Relaxed crystal structures

Ag2HgSnTeSe3 (P1), relaxed in optB86b-vdW:
{"group": "P1", "cell": {"a": 7.522, "b": 7.55, "c": 7.596, "alpha": 131.9, "beta": 131.15, "gamma": 71}, "sites": [["Ag", "1a", 0, 0, 0], ["Ag", "1a", 0.8022, 0.2443, 0.5115], ["Hg", "1a", 0.2593, 0.7496, 0.503], ["Sn", "1a", 0.5235, 0.5122, 0.0303], ["Te", "1a", 0.4114, 0.3628, 0.5115], ["Se", "1a", 0.8861, 0.8796, 0.5145], ["Se", "1a", 0.6357, 0.139, 0.0143], ["Se", "1a", 0.1485, 0.6306, 1.0114]]}

Cu2HgSnSe2S2 (C2), relaxed in optB86b-vdW:
{"group": "C2", "cell": {"a": 12.591, "b": 5.73, "c": 5.754, "beta": 116.76}, "sites": [["Cu", "4c", 0.2501, 0, 0.2804], ["Hg", "2a", 0, 0.5, 0], ["Sn", "2b", 0, 0.0138, 0.5], ["Se", "4c", 0.1464, 0.762, 0.8874], ["S", "4c", 0.1396, 0.2464, 0.3958]]}

ZrSnSe4 (P-3m1), relaxed in optB86b-vdW:
{"group": "P-3m1", "cell": {"a": 3.806, "c": 12.319}, "sites": [["Zr", "1a", 0, 0, 0], ["Sn", "1b", 0, 0, 0.5], ["Se", "2d", "1/3", "2/3", 0.128], ["Se", "2d", "1/3", "2/3", 0.631]]}

In5SnSb3Te (P1), relaxed in optB86b-vdW:
{"group": "P1", "cell": {"a": 6.602, "b": 8.098, "c": 8.08, "alpha": 80.24, "beta": 65.86, "gamma": 65.92}, "sites": [["In", "1a", 0, 0, 0], ["In", "1a", 0.18, 0.4047, 0.2004], ["In", "1a", 0.394, 0.806, 0.3843], ["In", "1a", 0.6029, 0.194, 0.575], ["In", "1a", 0.7991, 0.615, 0.7827], ["Sn", "1a", 0.0513, 0.1029, 0.2897], ["Sb", "1a", 0.2508, 0.5035, 0.4895], ["Sb", "1a", 0.4366, 0.9031, 0.6891], ["Sb", "1a", 0.846, 0.7036, 0.0871], ["Te", "1a", 0.6426, 0.3067, 0.8871]]}

Ag2HgSnSe4 (I-4), relaxed in optB86b-vdW:
{"group": "I-4", "cell": {"a": 6.132, "c": 12.031}, "sites": [["Ag", "2a", 0, 0, 0], ["Ag", "2c", 0, 0.5, 0.25], ["Hg", "2d", 0, 0.5, 0.75], ["Sn", "2b", 0, 0, 0.5], ["Se", "8g", 0.2491, 0.2585, 0.1224]]}
